Relaxed structures: amorphous Ca68Zr20Mo12

A learned potential made each cell by melting and quenching, and DFT then relaxed it at 0 K.

A cell of the glass, with its volume free (68 Ca, 12 Mo and 20 Zr atoms), relaxed in r2SCAN:
100
Lattice="15.2926 0 0 0 15.2926 0 0 0 15.2926" pbc="T T T"
Ca 6.935 3.784 0.014
Ca 3.804 5.747 0.029
Ca 8.313 0.032 0.492
Ca 0.559 3.481 0.534
Ca 13.273 11.701 0.523
Ca 5.906 12.136 0.674
Ca 1.714 12.427 0.838
Ca 11.015 3.058 1.104
Ca 4.528 0.131 1.16
Ca 13.17 6.214 1.472
Ca 3.777 9.228 1.71
Ca 13.246 0.203 2.297
Ca 8.449 6.93 2.611
Ca 11.416 9.186 2.727
Ca 3.817 3.182 2.831
Ca 0.054 9.419 2.777
Ca 10.414 12.941 2.827
Ca 1.357 0.491 3.312
Ca 1.595 6.127 3.414
Ca 7.516 3.046 3.462
Ca 5.24 6.394 3.739
Ca 7.415 10.513 3.941
Ca 14.308 3.395 4.017
Ca 3.541 12.534 4.036
Ca 10.449 1.037 4.122
Ca 14.741 12.698 4.12
Ca 6.841 14.611 4.144
Ca 10.933 4.97 4.498
Ca 13.74 7.308 5.294
Ca 2.957 9.096 5.335
Zr 2.108 3.634 5.941
Ca 11.971 11.318 5.907
Ca 3.828 0.694 5.974
Zr 13.137 15.21 5.975
Zr 5.375 3.854 6.107
Zr 8.097 5.386 6.132
Mo 0.231 1.541 6.183
Ca 9.875 8.218 6.243
Zr 12.245 2.779 6.584
Mo 3.545 5.923 6.555
Mo 1.236 6.504 6.569
Ca 9.516 13.892 6.604
Zr 8.886 2.361 6.656
Ca 6.22 8.097 6.8
Ca 15.242 10.111 7.201
Ca 5.457 12.071 7.298
Ca 0.985 13.974 7.277
Zr 14.71 4.269 7.417
Mo 10.245 4.272 7.788
Zr 12.135 6.021 7.87
Mo 1.38 1.968 8.2
Mo 3.933 3.094 8.215
Mo 7.099 3.918 8.232
Ca 6.893 0.555 8.272
Mo 14.931 7.079 8.256
Zr 11.075 0.911 8.437
Zr 14.005 1.08 8.581
Ca 2.775 8.211 8.687
Ca 8.99 11.019 8.823
Zr 5.133 5.649 8.908
Zr 8.632 6.252 8.886
Zr 1.927 4.99 9.032
Ca 12.948 13.2 9.101
Ca 12.308 9.033 9.399
Ca 3.971 14.986 9.53
Zr 12.226 3.422 9.724
Zr 8.921 2.856 9.766
Mo 5.622 2.848 10.047
Ca 2.521 11.689 9.963
Mo 15.017 3.093 10.284
Zr 14.337 5.804 10.316
Ca 5.858 9.254 10.296
Zr 2.601 2.268 10.619
Zr 0.636 0.06 10.896
Ca 9.511 14.703 10.867
Mo 4.026 4.355 11.103
Ca 10.896 5.91 11.132
Ca 0.274 8.784 11.121
Zr 13.074 0.895 11.403
Ca 7.035 5.246 11.812
Ca 9.037 8.787 11.807
Ca 3.596 7.082 12.023
Ca 11.234 11.745 12.084
Ca 6.866 12.291 12.212
Zr 1.318 4.594 12.343
Ca 6.464 1.083 12.425
Mo 0.262 2.157 12.476
Ca 14.935 12.309 12.458
Ca 10.005 2.563 12.89
Ca 3.275 14.136 12.995
Ca 13.308 4.18 13.282
Ca 3.354 10.377 13.365
Ca 12.596 8.573 13.599
Ca 3.411 2.474 13.805
Ca 11.611 14.681 14.303
Ca 0.069 0.035 14.566
Ca 6.497 8.324 14.567
Ca 9.873 6.273 14.661
Ca 0.761 7.622 14.724
Ca 9.412 10.713 15.202

A cell of the glass, with its volume free (68 Ca, 12 Mo and 20 Zr atoms), relaxed in r2SCAN:
100
Lattice="15.3058 0 0 0 15.3058 0 0 0 15.3058" pbc="T T T"
Ca 15.164 1.488 0.212
Ca 11.944 14.09 0.348
Ca 5.808 10.614 0.55
Ca 11.964 2.923 0.773
Ca 5.79 6.615 0.82
Zr 15.243 4.719 1.223
Ca 12.447 7.178 1.243
Ca 7.573 3.196 1.415
Ca 1.797 10.119 1.405
Ca 3.65 13.751 1.745
Zr 2.648 6.551 1.787
Ca 3.921 3.378 1.875
Mo 0.232 7.208 2.192
Ca 8.75 8.634 2.247
Ca 11.433 11.184 2.735
Mo 0.724 14.578 2.743
Ca 9.938 0.64 2.83
Ca 8.052 12.536 2.85
Zr 14.502 12.601 2.985
Zr 13.569 0.591 3.159
Zr 1.183 1.76 3.219
Mo 13.931 3.217 3.17
Zr 14.406 9.382 3.403
Ca 6.154 0.608 3.476
Ca 10.529 4.778 3.628
Zr 1.442 4.591 3.886
Zr 13.952 5.845 4.022
Ca 4.29 9.128 3.964
Ca 6.773 6.074 4.171
Zr 1.846 12.487 4.35
Mo 3.683 6.082 4.508
Mo 1.452 7.3 4.491
Zr 3.082 0.029 4.996
Ca 11.422 8.376 5.01
Mo 1.247 9.791 4.967
Zr 4.492 3.432 5.151
Ca 11.992 13.51 5.266
Ca 5.211 12.654 5.424
Zr 0.029 14.863 5.438
Zr 14.823 2.975 5.687
Mo 2.193 2.341 5.936
Ca 7.942 3.073 5.914
Ca 11.676 1.904 5.955
Ca 8.986 10.787 6.062
Zr 14.716 11.49 6.093
Ca 8.558 14.652 6.051
Zr 14.589 8.256 6.369
Mo 0.048 5.794 6.515
Mo 2.259 4.979 6.723
Mo 2.2 13.558 6.913
Zr 2.581 11.001 6.98
Ca 12.319 5.507 7.147
Zr 4.902 5.789 7.093
Zr 2.363 7.871 7.122
Ca 5.823 9.169 7.249
Ca 8.713 6.651 7.37
Ca 5.259 0.681 7.542
Zr 1.751 0.522 7.938
Mo 3.617 3.336 7.888
Mo 0.494 9.869 8.163
Ca 13.668 15.291 8.549
Ca 12.757 10.038 8.676
Ca 10.871 13.084 8.705
Ca 0.405 3.439 8.787
Zr 0.445 12.416 8.829
Ca 7.098 12.676 8.794
Ca 9.34 1.141 9.282
Ca 6.558 3.694 9.316
Ca 3.637 13.36 9.692
Ca 14.728 7.018 9.807
Ca 12.271 3.292 9.896
Ca 3.357 9.713 9.979
Ca 9.214 9.735 10.02
Ca 2.954 5.773 10.051
Ca 6.192 7.293 10.318
Ca 3.409 2.171 10.775
Ca 9.571 5.623 11.007
Ca 6.272 0.148 11.531
Ca 0.775 14.787 11.507
Ca 0.448 10.315 11.764
Ca 12.883 12.343 11.904
Ca 6.464 11.33 12.107
Ca 9.484 13.723 12.055
Ca 0.212 3.208 12.321
Ca 12.662 0.735 12.456
Ca 11.84 8.507 12.505
Ca 6.207 4.291 13.074
Ca 9.381 2.225 13.173
Ca 12.699 4.941 13.219
Ca 7.801 8.209 13.403
Ca 3.359 12.419 13.35
Ca 3.819 8.388 13.506
Ca 2.772 4.73 14.073
Ca 0.21 7.289 14.165
Ca 3.456 0.917 14.299
Ca 9.682 11.076 14.633
Ca 9.481 5.667 15.008
Ca 0.264 13.378 15.005
Ca 7.208 14.548 15.1
Ca 13.657 10.351 15.302

A cell of the glass, with its volume free (68 Ca, 12 Mo and 20 Zr atoms), relaxed in r2SCAN:
100
Lattice="15.3045 0 0 0 15.3045 0 0 0 15.3045" pbc="T T T"
Ca 9.849 5.181 0.071
Ca 2.719 14.817 0.118
Mo 5.588 4.91 0.2
Zr 8.18 14.935 0.257
Ca 12.651 3.243 0.633
Ca 14.193 14.563 0.566
Mo 9.16 2.283 0.893
Mo 5.9 1.8 1.103
Ca 7.514 7.772 1.107
Ca 11.124 12.056 1.245
Zr 10.923 0.541 1.271
Ca 0.16 6.627 1.267
Ca 11.706 8.196 1.666
Ca 0.975 10.989 1.729
Ca 0.954 2.747 1.923
Zr 5.409 14.249 1.892
Ca 3.993 7.879 2.058
Ca 7.734 11.813 2.138
Zr 7.3 4.146 2.209
Zr 4.022 4.078 2.313
Mo 4.261 1.209 2.802
Zr 7.682 0.849 2.984
Zr 10.096 2.791 3.366
Ca 13.077 5.197 3.691
Ca 1.924 14.468 3.728
Ca 4.36 11.59 3.923
Ca 10.297 14.204 3.946
Ca 13.261 1.257 4.03
Ca 13.667 12.695 4.045
Mo 5.947 2.539 4.201
Ca 9.514 6.249 4.286
Ca 14.291 8.868 4.368
Ca 1.829 6.282 4.54
Ca 7.022 9.078 4.494
Ca 10.651 10.271 4.68
Mo 8.07 3.417 5.003
Ca 5.775 5.612 5.077
Zr 5.413 15.16 5.115
Ca 2.773 2.501 5.237
Ca 7.692 12.707 5.759
Zr 8.361 0.912 5.907
Ca 1.351 11.302 5.989
Ca 11.016 3.291 6.532
Ca 14.87 4.052 6.61
Ca 4.211 8.763 6.841
Ca 12.165 7.142 6.988
Ca 15.034 14.941 7.011
Zr 6.074 2.571 7.256
Mo 6.488 15.167 7.538
Ca 13.108 10.999 7.643
Ca 11.067 14.398 7.56
Ca 8.664 9.372 7.736
Ca 3.323 4.888 7.878
Ca 0.687 7.927 7.867
Ca 4.897 12.34 7.927
Ca 8.434 5.256 7.989
Ca 3.301 0.362 8.101
Zr 8.624 1.745 8.898
Ca 12.847 1.844 9.057
Ca 1.378 12.481 9.398
Ca 8.208 13.399 9.514
Ca 5.702 6.712 9.67
Ca 0.967 2.781 9.762
Zr 6.029 0.61 9.898
Mo 6.379 3.455 10.042
Ca 13.976 5.587 10.078
Mo 4.021 2.923 10.334
Ca 10.805 7.819 10.377
Ca 3.278 9.671 10.569
Ca 13.626 13.793 10.678
Ca 14.437 9.449 10.887
Ca 7.151 9.894 10.938
Ca 10.822 11.447 10.887
Zr 10.395 0.557 10.993
Ca 10.786 3.978 10.955
Ca 2.321 6.089 11.198
Mo 7.999 2.534 11.614
Ca 4.773 13.179 11.818
Ca 1.935 0.342 11.933
Ca 8.127 5.863 12.295
Mo 2.84 3.308 12.384
Zr 5.107 1.454 12.474
Zr 7.792 15.269 12.533
Zr 5.187 4.52 12.592
Ca 13.442 1.542 12.697
Ca 1.128 12.187 13.144
Ca 12.869 6.693 13.529
Ca 5.288 8.032 13.549
Zr 10.111 1.896 13.591
Ca 11.085 13.937 13.591
Ca 0.368 4.153 13.723
Ca 9.853 9.107 13.81
Ca 7.784 12.104 13.762
Ca 1.495 8.57 13.879
Ca 13.378 10.547 14.238
Zr 7.287 2.835 14.317
Mo 5.769 15.084 14.611
Zr 3.788 2.666 14.857
Zr 3.243 5.592 14.893
Ca 4.457 11.378 15.253

A cell of the glass, with its volume free (68 Ca, 12 Mo and 20 Zr atoms), relaxed in r2SCAN:
100
Lattice="15.3178 0 0 0 15.3178 0 0 0 15.3178" pbc="T T T"
Ca 9.2 5.003 0.042
Ca 5.51 3.37 0.144
Ca 13.927 14.213 0.598
Ca 2.734 13.517 0.773
Ca 10.217 12.213 0.862
Ca 6.501 15.116 1.036
Ca 5.458 6.936 1.092
Ca 10.775 1.332 1.166
Ca 2.023 4.989 1.303
Ca 6.71 11.152 1.708
Ca 11.621 8.57 1.764
Ca 2.835 9.37 2.18
Ca 14.779 11.053 2.187
Ca 14.381 2.056 2.285
Ca 3.621 1.613 2.889
Ca 7.774 2.857 3.078
Ca 8.397 6.959 3.329
Ca 14.842 7.479 3.47
Ca 11.658 4.864 3.621
Ca 12.472 13.541 3.831
Ca 8.717 14.344 3.764
Ca 4.628 13.219 3.927
Ca 9.482 10.628 4.462
Ca 5.807 9.324 4.576
Ca 0.871 15.169 4.712
Ca 0.256 4.143 4.885
Ca 4.749 4.788 4.859
Ca 12.202 1.463 5.267
Zr 5.888 0.837 5.375
Ca 1.702 11.526 5.399
Ca 13.212 10.398 5.586
Ca 2.619 7.723 5.842
Ca 8.253 4.377 6.252
Zr 2.939 2.23 6.362
Ca 10.711 7.529 6.429
Ca 6.893 13.009 6.7
Ca 8.953 0.982 6.853
Zr 3.924 14.736 6.961
Mo 5.658 2.529 7.205
Ca 14.53 7.341 7.2
Ca 10.819 13.036 7.25
Ca 6.63 7.222 7.442
Zr 14.881 2.158 7.62
Zr 1.922 4.853 7.613
Ca 14.393 13.74 7.669
Ca 11.573 4.137 7.815
Ca 4.578 10.492 7.772
Mo 14.549 4.641 8.126
Zr 1.627 0.278 8.414
Ca 8.541 10.288 8.352
Ca 0.644 10.249 8.682
Zr 6.194 0.312 8.785
Zr 4.922 4.507 8.788
Mo 3.725 2.119 8.974
Zr 2.826 12.858 9.132
Ca 12.18 9.699 9.263
Ca 11.794 0.887 9.511
Mo 1.437 3.108 9.537
Ca 3.583 7.431 9.596
Ca 8.116 3.118 9.685
Zr 13.008 6.24 10.014
Ca 9.355 6.875 10.144
Zr 0.689 5.969 10.243
Mo 14.773 0.698 10.262
Zr 5.64 12.631 10.301
Ca 8.775 14.04 10.289
Mo 3.867 15.158 10.377
Zr 14.152 3.354 10.516
Mo 0.85 14.11 10.645
Ca 13.244 12.911 10.921
Zr 3.148 10.484 11.014
Mo 3.032 4.365 11.095
Ca 6.456 9.274 11.19
Zr 5.226 2.369 11.35
Mo 1.04 11.816 11.479
Mo 5.911 14.923 11.648
Zr 1.913 1.432 11.694
Ca 14.968 8.803 11.661
Ca 9.857 10.857 11.991
Ca 11.065 3.935 12.092
Ca 6.163 5.521 12.309
Mo 13.977 5.616 12.276
Zr 3.383 13.247 12.398
Zr 0.723 4.227 12.894
Ca 11.664 7.549 13.129
Mo 3.438 3.437 13.218
Ca 2.871 6.939 13.195
Zr 0.44 14.05 13.155
Ca 13.648 1.487 13.259
Ca 8.013 1.55 13.292
Ca 10.937 14.451 13.315
Ca 7.01 12.793 13.536
Zr 4.372 0.644 13.609
Ca 13.079 11.076 14.05
Ca 4.715 10.105 14.155
Ca 1.334 10.823 14.262
Ca 8.372 8.739 14.733
Ca 14.999 7.565 15.042
Ca 1.579 1.578 15.11
Ca 13.172 4.598 15.286

A cell of the glass, with its volume free (68 Ca, 12 Mo and 20 Zr atoms), relaxed in r2SCAN:
100
Lattice="15.2987 0 0 0 15.2987 0 0 0 15.2987" pbc="T T T"
Ca 7.99 12.985 0.121
Zr 14.221 6.088 0.343
Zr 0.32 3.592 0.362
Zr 9.818 9.88 0.562
Zr 14.524 11.865 0.625
Zr 14.492 8.936 0.792
Mo 11.308 12.452 0.782
Zr 13.027 14.687 1.067
Ca 7.913 7.067 1.228
Ca 2.037 6.845 1.374
Zr 11.523 7.402 1.425
Ca 4.381 13.453 1.503
Ca 2.969 1.992 1.792
Ca 7.071 1.105 1.878
Zr 11.367 1.551 2.241
Ca 2.063 10.516 2.178
Zr 12.818 4.409 2.257
Ca 4.98 4.965 2.287
Mo 12.265 10.004 2.321
Zr 14.635 1.747 2.435
Ca 6.799 10.351 2.447
Mo 10.35 14.17 2.408
Ca 9.126 4.06 2.485
Mo 13.762 7.258 3.075
Mo 9.578 8.722 3.064
Zr 10.033 11.513 3.207
Zr 13.067 12.559 3.211
Zr 0.416 4.814 3.254
Ca 0.909 13.912 3.353
Mo 14.362 9.862 3.572
Mo 13.02 0.069 3.74
Ca 4.488 8.218 4.142
Zr 11.024 6.083 4.254
Ca 7.506 13.603 4.343
Zr 0.9 7.765 4.351
Mo 11.581 8.638 4.494
Mo 2.738 5.921 4.647
Mo 11.137 13.878 4.669
Ca 4.317 0.201 4.92
Zr 2.897 3.536 4.874
Ca 9.49 1.137 5.019
Ca 6.334 3.208 5.067
Mo 13.548 5.827 5.054
Ca 7.704 6.831 5.068
Ca 12.646 2.858 5.237
Ca 4.132 11.653 5.222
Ca 0.516 1.578 5.477
Zr 12.123 11.035 5.504
Ca 8.553 10.182 5.843
Ca 0.403 11.123 6.018
Zr 13.86 8.349 6.118
Zr 0.657 5.234 6.29
Ca 13.472 14.236 6.766
Ca 9.434 4.303 7.099
Ca 4.659 5.483 7.282
Ca 2.193 8.133 7.363
Ca 9.663 13.294 7.373
Ca 10.836 7.818 7.544
Ca 2.097 13.963 7.561
Ca 3.309 2.075 8.035
Ca 5.682 9.151 8.022
Ca 7.087 1.14 8.115
Ca 13.116 4.961 8.092
Ca 5.933 12.825 8.26
Ca 11.148 1.504 8.441
Ca 15.003 1.995 8.913
Ca 12.907 10.95 8.909
Ca 7.607 6.257 9.567
Ca 8.88 10.292 9.73
Ca 1.829 5.135 9.843
Ca 14.55 7.835 9.772
Ca 2.379 10.789 10.004
Ca 11.36 13.927 10.401
Ca 15.273 13.948 10.654
Ca 11.009 5.583 10.831
Ca 5.209 3.361 10.906
Ca 3.851 14.516 10.878
Ca 4.478 7.491 11.228
Ca 8.933 2.618 11.291
Ca 7.817 14.331 11.388
Ca 12.714 1.834 11.888
Ca 5.952 11.101 12.124
Ca 1.559 2 12.191
Ca 14.49 4.864 12.5
Ca 14.307 10.788 12.478
Ca 8.313 7.907 12.941
Ca 10.256 11.416 12.877
Ca 1.224 8.018 13.224
Ca 12.211 8.008 13.306
Ca 12.89 13.738 13.503
Ca 2.402 11.857 13.796
Ca 5.129 0.809 13.942
Ca 3.207 4.785 13.912
Ca 7.013 4.29 14.167
Ca 10.054 0.623 14.546
Ca 10.894 4.609 14.538
Ca 4.836 8.7 14.938
Ca 0.775 15.121 14.924
Mo 12.363 10.512 15.032
Zr 13.18 2.26 15.186

A cell of the glass, with its volume free (68 Ca, 12 Mo and 20 Zr atoms), relaxed in r2SCAN:
100
Lattice="15.285 0 0 0 15.285 0 0 0 15.285" pbc="T T T"
Ca 10.728 7.544 0.034
Ca 1.702 7.204 0.127
Zr 11.565 14.299 0.083
Ca 7.499 5.242 0.209
Zr 1.88 0.676 0.404
Ca 6.899 9.557 0.442
Ca 3.544 3.88 0.608
Mo 0.384 4.383 0.814
Zr 13.824 6.522 0.936
Mo 12.523 12.053 1.25
Mo 15.053 2.061 1.536
Zr 15.216 11.333 1.609
Zr 14.569 14.402 1.598
Mo 12.357 1.442 1.736
Ca 9.403 11.972 1.766
Ca 5.795 13.051 1.792
Zr 2.346 13.291 1.929
Ca 10.57 4.389 2.022
Zr 12.668 9.561 2.044
Ca 8.983 0.81 2.215
Mo 14.916 8.347 2.514
Ca 4.759 6.833 2.601
Ca 4.658 1.012 3.041
Zr 0.881 5.963 3.108
Mo 1.622 0.186 3.242
Zr 13.771 3.973 3.342
Ca 2.443 9.921 3.275
Zr 11.608 14.556 3.268
Zr 1.506 2.865 3.429
Ca 9.065 7.864 3.484
Zr 12.614 7.009 3.576
Mo 13.385 12.636 3.553
Mo 11.639 2.091 3.862
Ca 7.254 3.778 3.869
Zr 14.319 0.93 4.114
Zr 0.449 13.221 4.288
Ca 5.999 10.213 4.353
Ca 10.91 11.094 4.692
Ca 7.91 13.429 4.961
Ca 14.448 9.92 5.126
Ca 3.666 13.207 5.319
Mo 0.604 4.324 5.461
Ca 3.844 4.089 5.57
Ca 10.604 4.78 5.695
Zr 14.352 6.131 5.711
Ca 2.337 7.419 5.776
Ca 9.652 1.3 5.929
Ca 6.447 6.851 6.133
Ca 12.722 14.214 6.291
Ca 1.591 1.08 6.477
Ca 5.8 0.701 6.751
Ca 13.382 2.712 6.802
Ca 11.586 7.928 6.828
Ca 8.288 9.857 7.309
Ca 7.423 3.71 7.904
Ca 0.392 12.535 7.876
Ca 3.381 10.145 8.044
Ca 11.935 11.198 8.129
Ca 9.5 13.947 8.328
Ca 6.091 12.597 8.421
Ca 1.337 5.459 8.461
Ca 14.867 8.792 8.79
Ca 4.133 3.032 9.207
Ca 9.177 6.53 9.282
Ca 12.948 5.194 9.368
Ca 5.212 7.001 9.689
Ca 3.097 14.517 9.689
Ca 13.459 15.178 9.696
Ca 10.416 2.367 9.794
Ca 0.556 2.388 10.308
Ca 9.028 11.06 10.656
Ca 6.842 0.367 10.771
Ca 13.165 12.019 11.135
Ca 11.897 8.457 11.208
Ca 2.003 8.406 11.492
Ca 5.272 10.617 11.68
Ca 1.373 11.943 11.798
Ca 10.423 14.383 11.811
Ca 6.867 4.139 11.856
Ca 2.725 4.966 12.157
Zr 13.074 2.345 12.337
Ca 8.201 8.023 12.517
Ca 3.557 1.639 12.613
Ca 10.68 5.059 12.655
Ca 14.429 5.801 12.761
Mo 13.037 15.012 12.834
Zr 0.496 15.118 12.915
Ca 4.923 7.217 13.719
Ca 4.034 13.745 13.747
Zr 0.465 2.819 13.843
Ca 7.747 13.105 13.842
Ca 10.927 10.996 13.982
Ca 10.286 1.841 14.172
Ca 14.361 9.449 14.202
Zr 13.998 12.879 14.229
Mo 13.797 0.948 14.81
Ca 6.423 1.416 14.855
Mo 1.237 13.188 14.861
Ca 3.089 10.514 15.007
Zr 13.057 3.765 15.182
